Relaxed structures from a DFT study of these cases:
- an O vacancy with added Cl near the interface of amorphous Al2O3 on amorphous InGaZnO4
- an O vacancy near the interface of amorphous Al2O3 on amorphous InGaZnO4

They can include metastable forms and reference structures, such as a clean host or a free molecule. Learned potentials proposed many of the starting structures, and made any amorphous part.

A periodic cell (Al52ClGa20In20O157Zn20, charge +2, net moment 1 μB), relaxed in r2SCAN:
270
Lattice="11 0 0 0 11 0 0 0 25.6374" pbc="T T T"
Ga 8.302 3.63 0.273
O 7.538 9.436 0.26
O 0.274 9.87 0.261
In 2.528 3.849 0.476
Zn 6.92 0.212 0.703
Zn 3.54 0.476 0.684
O 5.675 7.146 0.678
O 8.95 5.235 0.992
Ga 5.77 5.26 0.965
In 9.393 9.043 1.039
In 10.914 6.082 1.077
In 3.544 7.444 1.14
O 1.373 7.651 1.135
O 5.868 3.16 1.153
O 3.891 5.239 1.404
O 9.064 2.564 1.608
O 3.095 2.13 1.67
Zn 10.96 2.839 1.66
O 3.33 9.803 1.692
O 0.401 0.919 1.76
Zn 1.449 9.56 1.852
O 0.91 4.443 2.136
O 5.883 0.25 2.468
O 9.618 7.437 2.47
O 8.79 10.505 2.519
Ga 5.828 2.11 2.6
O 6.383 5.426 2.813
Zn 8.458 5.672 2.845
Ga 10.382 0.212 3.105
O 4.248 7.593 3.132
Zn 4.471 4.693 3.26
Ga 2.848 1.951 3.459
Zn 8.899 2.792 3.516
O 0.401 9.632 3.507
In 4.215 9.79 3.58
O 1.126 6.725 3.759
O 7.136 2.223 3.885
O 4.596 2.77 3.859
Ga 1.209 4.864 3.936
Ga 10.693 7.857 3.913
O 9.475 4.531 4.095
In 6.086 7.115 4.164
In 7.343 10.811 4.159
O 1.596 2.948 4.313
O 2.901 0.36 4.391
O 10.103 1.37 4.497
O 3.108 5.128 4.514
Zn 2.938 7.066 4.583
O 5.949 9.228 4.619
O 7.926 6.789 5.068
Zn 1.492 9.858 5.143
O 3.096 8.837 5.279
Ga 5.883 2.496 5.457
O 8.698 9.997 5.546
Zn 0.014 2.876 5.666
O 10.586 7.991 5.698
O 0.756 4.774 5.841
O 6.584 0.836 5.853
In 8.484 4.838 5.911
O 4.991 6.742 5.95
O 6.519 4.115 6.111
In 2.683 3.843 6.169
O 4.215 2.323 6.445
In 9.761 0.469 6.493
Zn 2.886 0.824 6.452
In 8.682 8.151 6.635
O 9.277 2.782 6.662
Zn 0.313 6.445 6.67
In 4.822 8.653 6.657
O 0.695 10.551 6.735
O 1.435 2.233 7
Zn 5.411 5.333 7.205
O 4.313 10.624 7.177
O 9.453 6.039 7.355
O 6.878 8.876 7.645
In 6.577 0.016 7.715
O 1.572 7.497 7.652
O 3.813 4.322 7.833
Ga 0.794 9.159 7.997
O 8.652 0.456 8.313
Ga 4.433 2.633 8.417
O 6.198 1.994 8.471
In 8.241 2.586 8.515
O 10.018 8.78 8.47
O 4.56 5.985 8.935
O 4.432 8.52 8.863
In 0.868 2.403 9.007
Zn 2.909 7.243 8.955
Ga 3.849 10.428 8.976
Cl 7.295 4.849 9.12
Zn 9.769 5.243 9.094
O 3.297 1.296 9.17
O 2.128 9.652 9.2
O 9.971 3.351 9.505
O 0.269 0.596 9.753
In 6.289 8.6 9.798
O 5.665 10.662 9.767
O 1.911 3.805 10.045
Ga 9.696 7.923 10.078
O 4.695 3.307 10.264
O 7.904 7.478 10.277
O 10.646 6.378 10.378
In 9.429 0.211 10.467
Zn 6.013 1.57 10.537
O 7.975 1.715 10.632
Ga 4.29 5.146 10.617
Zn 1.804 10.78 10.703
O 2.835 6.637 10.811
Ga 3.101 2.752 11.143
O 9.828 9.353 11.296
In 1.193 5.295 11.51
In 9.161 3.044 11.718
O 2.161 1.345 11.774
O 5.325 6.142 11.836
Zn 7.406 6.367 11.839
Ga 4.016 7.668 11.897
O 3.095 9.591 11.865
O 5.617 8.726 11.988
O 5.075 1.399 12.249
O 3.201 4.349 12.159
O 10.962 3.732 12.273
O 8.111 4.703 12.382
Zn 4.787 10.524 12.463
O 10.042 1.099 12.582
Ga 0.854 1.304 13.047
Ga 9.7 8.88 13.087
O 8.119 7.851 13.161
O 0.465 8.237 13.383
Ga 2.144 9.16 13.416
Zn 4.341 5.059 13.497
O 3.241 7.475 13.521
O 0.854 5.573 13.636
Ga 5.89 2.15 13.698
O 7.76 2.285 13.738
Ga 6.53 8.562 13.741
O 5.866 3.965 13.941
Al 7.729 4.192 14.035
O 1.329 10.779 13.979
Al 0.072 4.06 14.076
O 6.128 10.325 14.067
O 1.006 2.576 14.296
O 9.44 9.973 14.528
Al 0.636 6.962 14.618
In 9.212 1.088 14.751
O 9.418 3.945 14.794
O 7.41 5.67 15.043
O 3.039 9.322 15.127
O 5.681 7.711 15.236
O 4.093 5.78 15.339
O 5.286 1.568 15.384
Al 3.61 7.603 15.354
O 10.145 7.248 15.504
Al 6.1 0.02 15.692
Al 1.859 10.496 15.709
O 3.03 3.474 15.818
O 1.935 6.856 15.763
Al 5.793 5.789 15.863
Al 9.796 9.004 15.984
Al 1.362 2.566 16.068
O 0.623 4.315 16.062
Al 2.397 5.117 16.082
Al 8.6 6.536 16.061
O 7.768 0.341 16.207
O 2.216 1.059 16.317
O 10.466 1.921 16.335
Al 4.542 2.842 16.442
O 8.185 8.301 16.378
O 0.386 9.698 16.413
Al 9.772 3.611 16.634
O 5.703 4.18 16.774
O 5.476 9.821 16.816
Al 6.506 8.313 16.947
O 8.033 2.832 17.194
O 8.885 5.178 17.187
O 3.916 7.715 17.3
O 6.622 6.48 17.371
Al 7.251 4.339 17.616
O 2.664 10.202 17.701
Al 7.871 1.182 17.767
O 4.246 1.993 17.943
O 2.482 5.251 17.852
Al 4.136 9.359 17.867
O 1.473 2.614 18.059
Al 0.918 9.605 18.129
Al 2.585 1.095 18.16
Al 2.701 6.911 18.349
O 10.264 3.529 18.477
O 6.454 0.582 18.65
Al 1.124 4.343 18.648
O 1.34 7.971 18.592
Al 10.851 1.834 18.729
O 6.734 8.565 18.727
O 10.168 9.119 18.653
O 9.296 0.849 18.754
O 0.832 0.245 18.862
O 0.079 5.768 18.902
Al 9.418 5.064 19.22
Al 7.175 6.84 19.15
O 7.432 4.754 19.321
Al 10.659 7.46 19.317
O 8.908 6.849 19.355
Al 5.082 1.551 19.475
O 4.519 9.374 19.646
Al 9.445 10.345 19.689
Al 6.353 10.013 19.805
O 3.303 0.919 19.897
O 3.439 6.759 19.952
O 1.874 4.254 20.34
O 5.931 6.418 20.355
O 0.418 1.94 20.491
O 5.957 2.824 20.46
O 7.956 10.233 20.538
Al 0.948 0.212 20.752
Al 6.139 4.643 20.772
Al 4.819 7.788 20.751
O 5.534 0.379 20.887
O 9.756 4.696 20.94
O 2.046 9.769 20.869
O 0.08 7.475 21.042
Al 3.731 10.504 20.954
Al 2.94 5.488 21.065
O 10.409 10.406 21.122
Al 1.312 3.015 21.485
O 6.175 8.802 21.474
O 4.367 4.59 21.652
Al 6.571 1.667 21.807
Al 0.041 5.769 21.827
Al 1.653 8.167 21.784
O 3.593 8.223 22.036
Al 7.581 9.615 22.146
O 8.242 2.315 22.229
O 1.811 6.275 22.169
O 7.181 4.841 22.28
Al 8.86 4.158 22.379
O 2.689 2.454 22.517
O 0.99 0.471 22.566
O 0.434 3.975 22.635
O 3.859 10.926 22.776
Al 4.136 3.376 22.925
Al 10.602 10.224 22.895
O 6.99 0.101 23.035
O 9.045 9.053 22.999
O 5.59 2.38 23.139
O 9.763 5.9 23.106
Al 2.464 0.849 23.328
O 0.775 8.853 23.295
Al 6.578 5.737 23.681
O 5.018 6.413 23.661
Al 4.13 7.881 23.657
Al 5.344 10.802 23.748
Al 8.667 1.641 23.833
Al 9.259 7.433 23.754
O 9.984 0.487 24.212
O 9.314 3.467 24.184
O 7.566 7.136 24.21
Al 0.087 3.889 24.32
O 5.346 9.1 24.265
O 4.046 3.451 24.704
O 2.839 8.019 24.823
O 2.143 0.501 24.989
Al 5.699 2.594 25.015
O 6.686 4.554 25.049
Al 1.045 8.364 25.016
O 7.493 1.904 25.168
O 1.015 5.106 25.179
O 10.261 7.635 25.215
Al 6.531 8.185 25.207
O 5.195 0.762 25.262
O 0.596 2.548 25.363
Al 0.432 0.704 25.52

A periodic cell (Al52ClGa20In20O157Zn20, charge +2, net moment 1 μB), relaxed in HSE06:
270
Lattice="11 0 0 0 11 0 0 0 25.6374" pbc="T T T"
O 7.493 9.452 0.237
O 0.236 9.86 0.2
Ga 8.284 3.67 0.284
In 2.486 3.869 0.45
Zn 6.936 0.265 0.692
Zn 3.495 0.575 0.672
O 5.63 7.18 0.668
Ga 5.725 5.277 0.941
In 9.357 9.021 0.953
O 5.812 3.199 1.132
O 8.926 5.253 1.058
In 10.899 6.082 1.09
In 3.504 7.439 1.084
O 1.353 7.669 1.117
O 3.836 5.268 1.351
O 9.034 2.593 1.622
Zn 10.953 2.835 1.609
O 0.352 0.897 1.677
O 2.962 2.181 1.68
O 3.303 9.906 1.706
Zn 1.419 9.6 1.784
O 0.877 4.451 2.131
O 9.627 7.494 2.43
O 8.777 10.445 2.447
O 6.051 0.456 2.498
Ga 5.902 2.296 2.672
O 6.286 5.446 2.769
Zn 8.461 5.744 2.91
Ga 10.345 0.185 3.007
O 4.114 7.613 3.091
Zn 4.312 4.703 3.211
Ga 2.798 2.045 3.486
Zn 8.967 2.828 3.538
O 0.427 9.668 3.506
In 4.074 9.78 3.594
O 4.529 2.815 3.837
O 1.007 6.682 3.779
O 7.105 2.809 3.949
Ga 10.676 7.925 3.881
Ga 0.974 4.816 4.004
In 7.295 10.694 4.045
O 9.703 4.582 4.097
In 5.97 7.085 4.053
O 1.465 2.959 4.328
O 2.899 0.436 4.438
O 10.033 1.331 4.379
O 3.026 5.137 4.548
Zn 2.792 7.068 4.494
O 5.856 9.205 4.511
O 7.88 6.681 4.836
Zn 1.479 10.022 5.18
O 3.006 8.835 5.272
O 8.622 9.911 5.399
Ga 6.02 2.641 5.508
O 6.739 0.926 5.723
O 10.461 7.983 5.668
Zn 0.159 2.861 5.842
In 8.602 4.801 5.867
O 5.026 6.724 5.894
O 0.798 4.83 6.01
In 9.609 0.48 6.271
In 2.783 4.071 6.344
Zn 3.135 1.021 6.41
O 6.723 4.126 6.417
In 8.516 8.051 6.401
O 4.388 2.531 6.484
O 9.332 2.75 6.555
In 4.764 8.625 6.57
Zn 0.254 6.534 6.707
O 0.516 10.625 6.712
O 1.661 2.314 7.045
O 4.423 10.649 7.07
Zn 5.511 5.419 7.23
O 9.33 6.117 7.347
O 6.884 8.839 7.505
In 6.578 0.018 7.58
O 1.371 7.67 7.747
O 3.932 4.529 8.018
O 8.627 0.452 8.117
Ga 0.712 9.377 8.066
In 8.331 2.563 8.483
Ga 4.529 2.752 8.497
O 6.268 1.972 8.555
O 4.411 8.446 8.667
O 10.045 9.082 8.845
Ga 3.954 10.461 8.887
In 0.941 2.397 9.013
O 3.452 1.302 9.097
Zn 9.815 5.278 9.086
O 5.684 6.261 9.084
Zn 2.672 7.629 9.106
O 10.091 3.382 9.23
O 2.218 9.73 9.173
Cl 7.457 4.706 9.506
In 6.327 8.383 9.622
O 5.769 10.493 9.622
O 0.371 0.615 9.806
O 1.885 3.834 10.069
In 9.507 10.905 10.065
O 4.664 3.454 10.339
Ga 9.774 7.921 10.291
Ga 4.581 5.297 10.369
O 10.767 6.381 10.371
O 7.994 7.47 10.366
Zn 6.218 1.303 10.501
O 8.209 1.503 10.555
O 3.19 6.593 10.607
Zn 1.954 10.849 10.757
Ga 3.079 2.945 11.242
O 9.863 9.378 11.461
In 1.102 5.161 11.582
O 2.244 1.433 11.808
O 5.4 6.013 11.929
Zn 7.532 6.299 11.941
Ga 4.161 7.55 11.946
O 3.124 9.577 11.863
In 9.106 2.731 11.971
O 5.679 8.649 11.979
O 5.267 1.287 12.172
O 10.914 3.572 12.307
O 2.954 4.361 12.399
O 8.185 4.583 12.459
Zn 4.831 10.44 12.479
O 10.112 1.034 12.893
Ga 0.935 1.322 13.105
Ga 9.734 8.945 13.245
O 8.19 7.822 13.251
Ga 2.187 9.119 13.419
Zn 4.377 4.967 13.464
O 3.246 7.434 13.485
O 0.49 8.253 13.477
O 0.578 5.588 13.616
Ga 5.93 2.065 13.682
O 7.791 2.198 13.763
Ga 6.58 8.513 13.759
O 5.885 3.871 13.97
O 1.468 10.779 13.974
Al 0.033 4 14.116
Al 7.737 4.119 14.096
O 6.151 10.265 14.083
O 1.035 2.578 14.374
Al 0.598 6.942 14.669
O 9.462 9.92 14.746
In 9.289 1.029 14.881
O 9.409 3.825 14.88
O 7.435 5.614 15.077
O 3.098 9.265 15.128
O 5.703 7.657 15.239
O 4.12 5.735 15.334
Al 3.633 7.545 15.339
O 5.28 1.506 15.358
O 1.965 6.787 15.717
O 10.182 7.221 15.66
Al 1.938 10.47 15.699
Al 6.117 10.975 15.697
O 3.059 3.446 15.863
Al 5.806 5.739 15.868
Al 1.403 2.557 16.123
O 0.641 4.3 16.109
Al 2.433 5.082 16.105
Al 8.607 6.509 16.1
O 7.752 0.361 16.241
Al 9.842 8.955 16.217
O 2.247 1.034 16.338
Al 4.571 2.791 16.434
O 8.177 8.244 16.439
O 0.494 9.657 16.406
O 10.516 1.891 16.48
Al 9.789 3.584 16.696
O 5.726 4.127 16.771
O 5.505 9.777 16.82
Al 6.496 8.251 16.958
O 8.889 5.15 17.227
O 8.048 2.819 17.268
O 3.92 7.684 17.306
O 6.606 6.418 17.391
Al 7.248 4.329 17.638
O 2.724 10.191 17.721
Al 7.856 1.169 17.806
O 4.284 1.956 17.944
O 2.488 5.242 17.87
Al 4.174 9.322 17.874
O 1.516 2.598 18.08
Al 0.997 9.595 18.106
Al 2.623 1.079 18.165
Al 2.709 6.896 18.361
O 10.296 3.521 18.51
O 10.14 9.092 18.491
Al 1.119 4.325 18.641
O 1.348 7.963 18.606
O 6.453 0.547 18.677
O 9.298 0.811 18.749
Al 10.861 1.797 18.653
O 6.691 8.511 18.742
O 0.841 0.21 18.842
O 0.08 5.761 18.892
Al 9.42 5.061 19.21
Al 7.165 6.798 19.166
O 7.416 4.755 19.342
O 8.904 6.846 19.341
Al 10.657 7.442 19.278
Al 5.089 1.525 19.488
Al 9.45 10.294 19.634
O 4.52 9.36 19.658
Al 6.35 9.981 19.814
O 3.32 0.907 19.9
O 3.441 6.745 19.961
O 1.852 4.252 20.343
O 5.924 6.403 20.383
O 0.417 1.91 20.455
O 5.943 2.815 20.472
O 7.972 10.174 20.511
Al 0.939 0.195 20.721
Al 6.122 4.632 20.787
Al 4.818 7.779 20.752
O 5.544 0.364 20.903
O 9.735 4.702 20.93
O 2.047 9.765 20.858
O 0.065 7.477 21.006
Al 3.729 10.489 20.953
Al 2.923 5.478 21.066
O 10.422 10.336 21.062
Al 1.276 3.001 21.461
O 6.166 8.8 21.48
O 4.344 4.58 21.667
Al 6.559 1.669 21.814
Al 0.021 5.771 21.791
Al 1.636 8.161 21.756
O 3.577 8.223 22.02
O 1.784 6.277 22.149
Al 7.569 9.623 22.137
O 8.223 2.335 22.231
O 7.162 4.844 22.29
Al 8.845 4.179 22.374
O 0.954 0.45 22.538
O 2.65 2.444 22.505
O 0.399 3.966 22.612
O 3.841 10.931 22.766
Al 4.104 3.35 22.917
Al 10.582 10.207 22.85
O 6.986 0.109 23.031
O 9.032 9.058 22.984
O 5.559 2.359 23.143
O 9.743 5.905 23.075
Al 2.429 0.835 23.295
O 0.749 8.836 23.263
Al 4.112 7.913 23.64
Al 6.561 5.756 23.677
O 5.014 6.455 23.67
Al 9.244 7.433 23.725
Al 5.328 10.837 23.739
Al 8.647 1.67 23.83
O 9.954 0.497 24.172
O 9.286 3.497 24.19
O 7.552 7.156 24.201
O 5.315 9.131 24.247
Al 0.061 3.9 24.295
O 4.016 3.451 24.692
O 2.812 8.032 24.8
O 2.114 0.505 24.957
Al 5.671 2.601 25.016
Al 1.013 8.356 24.983
O 6.677 4.591 25.051
O 7.476 1.937 25.165
O 0.976 5.108 25.173
O 10.246 7.612 25.185
Al 6.49 8.201 25.179
O 5.176 0.778 25.268
O 0.563 2.549 25.318
Al 0.396 0.704 25.454

A periodic cell (Al52ClGa20In20O157Zn20, charge +2, net moment 1 μB), relaxed in HSE06:
270
Lattice="11 0 0 0 11 0 0 0 25.6374" pbc="T T T"
Ga 8.312 3.63 0.26
O 7.544 9.416 0.258
O 0.259 9.861 0.253
In 2.544 3.852 0.468
Zn 6.898 0.185 0.687
Zn 3.531 0.484 0.675
O 5.663 7.156 0.652
O 8.975 5.233 0.966
Ga 5.769 5.275 0.95
In 9.391 9.025 1.037
O 5.869 3.16 1.147
In 10.929 6.075 1.054
In 3.549 7.454 1.129
O 1.382 7.645 1.117
O 3.895 5.246 1.391
O 9.067 2.592 1.613
Zn 10.971 2.834 1.639
O 0.382 0.905 1.741
O 3.073 2.139 1.664
O 3.328 9.814 1.699
Zn 1.445 9.564 1.834
O 0.905 4.451 2.141
O 5.896 0.255 2.458
O 9.643 7.428 2.458
O 8.799 10.471 2.535
Ga 5.849 2.108 2.59
O 6.388 5.457 2.793
Zn 8.467 5.654 2.811
Ga 10.381 0.201 3.099
O 4.26 7.601 3.114
Zn 4.483 4.691 3.244
Ga 2.869 1.962 3.458
Zn 8.902 2.778 3.527
O 0.416 9.632 3.503
In 4.208 9.789 3.576
O 4.614 2.77 3.838
O 1.156 6.732 3.765
O 7.139 2.201 3.887
Ga 1.254 4.873 3.929
Ga 10.72 7.855 3.896
O 9.421 4.533 4.108
In 6.086 7.13 4.158
In 7.34 10.809 4.16
O 1.624 2.959 4.314
O 2.918 0.371 4.387
O 10.121 1.369 4.484
O 3.135 5.125 4.518
Zn 2.965 7.074 4.579
O 5.945 9.237 4.594
O 7.888 6.81 5.109
Zn 1.499 9.878 5.146
O 3.109 8.854 5.271
Ga 5.897 2.492 5.453
O 8.688 10.018 5.555
Zn 0.03 2.888 5.661
O 10.556 7.974 5.673
O 0.777 4.784 5.824
O 6.593 0.837 5.86
In 8.469 4.865 5.913
O 4.985 6.763 5.936
O 6.531 4.112 6.105
In 2.691 3.853 6.177
Zn 2.935 0.85 6.438
O 4.235 2.348 6.437
In 9.747 0.487 6.488
In 8.678 8.17 6.622
In 4.839 8.667 6.646
O 9.301 2.744 6.675
Zn 0.303 6.451 6.663
O 0.66 10.544 6.729
O 1.451 2.249 7.006
Zn 5.399 5.334 7.171
O 4.334 10.625 7.167
O 9.454 6.024 7.352
O 6.879 8.892 7.639
In 6.59 0.025 7.719
O 1.555 7.509 7.656
O 3.813 4.332 7.842
Ga 0.784 9.169 7.999
O 8.654 0.459 8.324
Ga 4.439 2.642 8.421
O 6.205 1.998 8.489
In 8.25 2.58 8.522
O 10.013 8.772 8.475
O 4.439 8.516 8.842
O 4.541 5.969 8.933
In 0.844 2.415 8.989
Zn 2.892 7.275 8.968
Ga 3.859 10.429 8.955
Cl 7.291 4.839 9.105
Zn 9.755 5.246 9.102
O 3.315 1.29 9.153
O 2.134 9.668 9.189
O 9.964 3.352 9.503
O 0.276 0.623 9.775
In 6.281 8.608 9.79
O 5.672 10.65 9.752
O 1.873 3.804 10.048
Ga 9.673 7.929 10.082
O 4.665 3.309 10.272
O 7.88 7.483 10.276
O 10.627 6.387 10.387
In 9.445 0.222 10.477
Zn 6.022 1.559 10.542
O 7.998 1.712 10.646
Ga 4.269 5.148 10.625
Zn 1.825 10.798 10.699
O 2.827 6.642 10.816
Ga 3.064 2.773 11.135
O 9.789 9.358 11.303
In 1.171 5.302 11.515
In 9.159 3.039 11.743
O 2.177 1.351 11.795
O 5.306 6.136 11.84
Zn 7.394 6.36 11.842
Ga 4.005 7.665 11.915
O 3.084 9.59 11.888
O 5.604 8.716 11.996
O 3.18 4.36 12.154
O 5.128 1.379 12.265
O 10.947 3.746 12.282
O 8.098 4.69 12.389
Zn 4.781 10.517 12.488
O 10.057 1.107 12.606
Ga 0.868 1.307 13.068
Ga 9.686 8.877 13.095
O 8.106 7.853 13.166
O 0.451 8.245 13.401
Ga 2.135 9.159 13.435
Zn 4.344 5.036 13.498
O 3.23 7.479 13.535
O 0.838 5.583 13.632
Ga 5.91 2.14 13.717
O 7.776 2.287 13.763
Ga 6.52 8.556 13.752
O 5.871 3.953 13.955
Al 7.732 4.191 14.048
O 1.333 10.781 13.998
Al 0.072 4.067 14.084
O 6.121 10.311 14.092
O 1.02 2.593 14.298
O 9.433 9.97 14.538
Al 0.629 6.961 14.627
In 9.211 1.078 14.762
O 9.421 3.97 14.804
O 7.405 5.663 15.058
O 3.023 9.31 15.144
O 5.679 7.7 15.246
O 4.09 5.772 15.341
O 5.291 1.563 15.398
Al 3.598 7.593 15.363
O 10.137 7.245 15.509
Al 6.101 0.014 15.71
Al 1.852 10.49 15.729
O 3.033 3.47 15.835
O 1.929 6.841 15.768
Al 5.787 5.781 15.87
Al 9.791 8.995 15.985
Al 1.359 2.567 16.072
O 0.628 4.314 16.068
Al 2.397 5.109 16.094
Al 8.594 6.53 16.071
O 7.766 0.347 16.215
O 2.203 1.056 16.329
O 10.458 1.928 16.314
O 8.183 8.294 16.39
O 0.375 9.692 16.424
Al 4.543 2.836 16.453
Al 9.771 3.611 16.636
O 5.702 4.175 16.784
O 5.476 9.811 16.827
Al 6.5 8.3 16.953
O 8.036 2.838 17.205
O 8.888 5.178 17.198
O 3.908 7.709 17.304
O 6.623 6.467 17.376
Al 7.252 4.346 17.617
O 2.656 10.197 17.702
Al 7.873 1.188 17.773
O 2.474 5.249 17.86
Al 4.128 9.353 17.866
O 4.243 1.984 17.95
O 1.468 2.61 18.065
Al 0.912 9.6 18.139
Al 2.581 1.092 18.165
Al 2.694 6.908 18.354
O 10.269 3.529 18.478
O 1.337 7.968 18.6
O 6.457 0.583 18.652
Al 10.856 1.836 18.74
Al 1.118 4.34 18.651
O 6.72 8.548 18.732
O 10.17 9.116 18.667
O 9.302 0.852 18.752
O 0.83 0.241 18.868
O 0.078 5.765 18.916
Al 9.417 5.065 19.221
Al 7.174 6.828 19.156
O 7.427 4.756 19.324
Al 10.655 7.457 19.325
O 8.906 6.845 19.356
Al 5.082 1.541 19.477
O 4.514 9.373 19.643
Al 9.451 10.351 19.688
Al 6.35 10.005 19.804
O 3.304 0.91 19.896
O 3.445 6.754 19.95
O 1.878 4.252 20.34
O 5.933 6.412 20.364
O 0.427 1.937 20.494
O 5.951 2.822 20.462
O 7.958 10.228 20.525
Al 4.822 7.787 20.745
Al 0.948 0.209 20.754
Al 6.137 4.639 20.777
O 5.536 0.376 20.886
O 9.753 4.691 20.94
O 2.042 9.765 20.87
O 0.075 7.472 21.047
Al 3.727 10.495 20.951
Al 2.943 5.487 21.063
O 10.405 10.413 21.124
Al 1.319 3.015 21.484
O 6.175 8.81 21.46
O 4.364 4.585 21.659
Al 6.572 1.668 21.801
Al 0.041 5.764 21.819
Al 1.649 8.163 21.781
O 3.594 8.225 22.027
Al 7.583 9.618 22.134
O 8.238 2.32 22.225
O 1.81 6.276 22.157
O 7.18 4.837 22.283
Al 8.86 4.162 22.379
O 2.686 2.45 22.522
O 0.987 0.466 22.563
O 0.439 3.977 22.628
O 3.856 10.927 22.767
Al 4.138 3.363 22.921
Al 10.6 10.221 22.891
O 6.998 0.104 23.023
O 9.042 9.051 22.988
O 5.586 2.362 23.137
O 9.764 5.898 23.097
Al 2.459 0.841 23.322
O 0.772 8.85 23.29
Al 4.136 7.898 23.649
Al 6.581 5.742 23.677
O 5.033 6.438 23.651
Al 9.267 7.432 23.743
Al 5.348 10.819 23.726
Al 8.663 1.642 23.823
O 9.977 0.485 24.198
O 9.319 3.464 24.172
O 7.574 7.136 24.198
O 5.355 9.116 24.246
Al 0.093 3.874 24.31
O 4.055 3.449 24.698
O 2.847 8.03 24.818
O 2.134 0.489 24.98
Al 5.705 2.591 25.013
Al 1.047 8.367 25.009
O 6.69 4.565 25.051
O 7.496 1.91 25.16
O 1.028 5.076 25.18
O 10.267 7.629 25.205
Al 6.53 8.183 25.181
O 5.196 0.76 25.252
O 0.59 2.533 25.349
Al 0.422 0.695 25.507
